Relaxed structures: Pca21 CoAsS(010) on Cmc21 SrBi2Ta2O9(100)

1 cell of CoAsS(010) on 1 of SrBi2Ta2O9(100), with [001] along [001]; the film is strained by −0.2% and −0.4% in the plane and +0.2% along its normal. The learned potential PET-MAD placed the film on the substrate, for up to three pairs of terminations. DFT then relaxed up to 6 Å on each side of the interface, with the rest of the substrate held and the rest of the film rigid, and the same atoms of each slab alone.

The interface (16 As, 8 Bi, 16 Co, 36 O, 16 S, 4 Sr and 8 Ta atoms), relaxed in r2SCAN+rVV10:
104
Lattice="5.518 0 0 0 5.5331 0 0 0 60.48" pbc="T T F"
O 1.393 0.342 6.872
O 4.155 5.213 6.872
Bi 5.297 0.95 7.982
Bi 2.537 4.596 7.97
O 2.872 0.779 9.283
O 0.115 4.758 9.283
O 4.294 2.709 11.022
O 1.533 2.82 11.028
Ta 2.834 1.353 11.084
Ta 0.074 4.178 11.083
O 1.445 0.042 11.542
O 4.205 5.49 11.543
Sr 0.034 1.392 13.16
O 2.891 1.611 13.16
O 0.132 3.922 13.16
Sr 2.792 4.141 13.16
O 1.41 0.084 14.873
O 4.169 5.449 14.873
Ta 2.833 1.373 15.261
O 4.364 2.648 15.261
O 1.605 2.885 15.261
Ta 0.073 4.16 15.261
O 2.911 1.032 17.11
O 0.152 4.501 17.11
Bi 5.305 1.216 18.104
Bi 2.546 4.317 18.104
O 4.055 2.712 19.316
O 1.296 2.821 19.316
O 1.296 0.055 19.381
O 4.055 5.478 19.381
Bi 2.546 1.55 20.593
Bi 5.305 3.983 20.593
O 0.152 1.734 21.587
O 2.911 3.799 21.587
O 1.605 0.118 23.436
Ta 0.073 1.393 23.435
Ta 2.833 4.14 23.435
O 4.364 5.415 23.436
O 4.169 2.682 23.824
O 1.41 2.851 23.824
O 0.132 1.156 25.537
Sr 2.792 1.375 25.537
Sr 0.034 4.158 25.537
O 2.891 4.378 25.537
O 4.194 2.724 27.168
O 1.435 2.809 27.168
Ta 0.105 1.412 27.618
Ta 2.864 4.122 27.618
O 1.532 0.043 27.675
O 4.292 5.491 27.676
O 0.027 1.959 29.425
O 2.786 3.575 29.425
Bi 3.391 1.738 30.672
Bi 0.632 3.799 30.672
O 1.563 2.176 31.714
O 4.322 3.362 31.713
S 4.618 0.665 32.962
S 1.86 4.872 32.961
Co 1.152 1.401 33.554
Co 3.911 4.137 33.554
As 3.269 2.028 34.255
As 0.511 3.51 34.255
As 0.526 0.734 35.691
As 3.284 4.805 35.692
Co 3.931 1.409 36.411
Co 1.172 4.13 36.413
S 1.835 2.04 37.029
S 4.594 3.498 37.029
S 4.593 0.737 38.468
S 1.834 4.802 38.471
Co 1.172 1.349 39.084
Co 3.934 4.19 39.083
As 3.282 2.051 39.804
As 0.522 3.488 39.804
As 0.522 0.719 41.25
As 3.283 4.82 41.251
Co 3.932 1.426 41.972
Co 1.173 4.115 41.969
S 1.833 2.038 42.584
S 4.594 3.502 42.584
S 4.593 0.737 44.029
S 1.834 4.802 44.033
Co 1.172 1.349 44.646
Co 3.934 4.19 44.644
As 3.282 2.051 45.365
As 0.522 3.488 45.365
As 0.522 0.719 46.812
As 3.283 4.82 46.812
Co 3.932 1.426 47.533
Co 1.173 4.115 47.531
S 1.833 2.038 48.145
S 4.594 3.502 48.145
S 4.604 0.725 49.592
S 1.844 4.813 49.593
Co 1.163 1.34 50.186
Co 3.924 4.198 50.187
As 3.262 2.057 50.888
As 0.503 3.479 50.888
As 0.505 0.713 52.449
As 3.264 4.821 52.449
Co 3.896 1.486 52.961
Co 1.137 4.047 52.961
S 1.906 2.086 53.644
S 4.663 3.451 53.645

The strained slab of Pca21 CoAsS(010) alone (16 As, 16 Co and 16 S atoms), relaxed in r2SCAN+rVV10:
48
Lattice="5.518 0 0 0 5.5331 0 0 0 34.56" pbc="T T F"
S 4.721 0.695 6.921
S 1.963 4.851 6.921
Co 1.18 1.297 7.615
Co 3.94 4.248 7.616
As 3.315 2.051 8.143
As 0.557 3.495 8.144
As 0.518 0.722 9.686
As 3.276 4.824 9.687
Co 3.94 1.431 10.373
Co 1.181 4.116 10.374
S 1.848 2.044 10.995
S 4.606 3.502 10.994
S 4.604 0.742 12.44
S 1.844 4.807 12.444
Co 1.182 1.354 13.056
Co 3.944 4.194 13.055
As 3.292 2.056 13.776
As 0.532 3.492 13.776
As 0.532 0.724 15.222
As 3.293 4.825 15.223
Co 3.942 1.43 15.944
Co 1.183 4.119 15.942
S 1.843 2.043 16.556
S 4.604 3.506 16.556
S 4.604 0.742 18.002
S 1.844 4.807 18.005
Co 1.182 1.354 18.618
Co 3.944 4.194 18.617
As 3.292 2.056 19.338
As 0.532 3.492 19.338
As 0.532 0.724 20.784
As 3.293 4.825 20.785
Co 3.942 1.43 21.506
Co 1.183 4.119 21.503
S 1.843 2.043 22.118
S 4.604 3.506 22.118
S 4.614 0.73 23.564
S 1.855 4.818 23.565
Co 1.173 1.345 24.159
Co 3.934 4.202 24.159
As 3.273 2.062 24.86
As 0.513 3.484 24.86
As 0.515 0.718 26.422
As 3.274 4.826 26.421
Co 3.906 1.491 26.934
Co 1.147 4.052 26.934
S 1.916 2.09 27.616
S 4.673 3.456 27.617
